Relaxed surfaces of Zr2Ge3 (Pmmn)

Miller indices refer to the conventional cell with roughly a = 3.9 Å, b = 3.8 Å, c = 50.4 Å. A slab's termination, or an adsorbate's site, needn't be the most stable one. Unless it was free, the lattice is the bulk crystal's, which may come from another functional.

A (001) slab (24 Ge and 16 Zr atoms), relaxed in r2SCAN:
40
Lattice="3.8249 0 0 0 3.8367 0 0 0 63.0504" pbc="T T F"
Ge 2.869 0.959 7.398
Ge 0.956 2.878 7.414
Zr 2.869 2.878 9.767
Ge 0.956 0.959 10.201
Ge 2.869 0.959 12.077
Zr 0.956 2.878 12.838
Ge 0.956 0.959 15.026
Ge 2.869 2.878 15.011
Zr 2.869 0.959 17.193
Ge 0.956 2.878 17.938
Ge 2.869 2.878 19.717
Zr 0.956 0.959 20.262
Zr 2.869 2.878 22.47
Ge 0.956 0.959 23.009
Ge 2.869 0.959 24.801
Zr 0.956 2.878 25.351
Zr 2.869 0.959 27.537
Ge 0.956 2.878 28.092
Ge 2.869 2.878 29.879
Zr 0.956 0.959 30.435
Zr 2.869 2.878 32.616
Ge 0.956 0.959 33.172
Ge 2.869 0.959 34.958
Zr 0.956 2.878 35.514
Zr 2.869 0.959 37.7
Ge 0.956 2.878 38.25
Ge 2.869 2.878 40.041
Zr 0.956 0.959 40.581
Zr 2.869 2.878 42.789
Ge 0.956 0.959 43.334
Ge 2.869 0.959 45.112
Zr 0.956 2.878 45.857
Ge 0.956 0.959 48.039
Ge 2.869 2.878 48.024
Zr 2.869 0.959 50.212
Ge 0.956 2.878 50.974
Ge 2.869 2.878 52.849
Zr 0.956 0.959 53.284
Ge 2.869 0.959 55.636
Ge 0.956 2.878 55.652
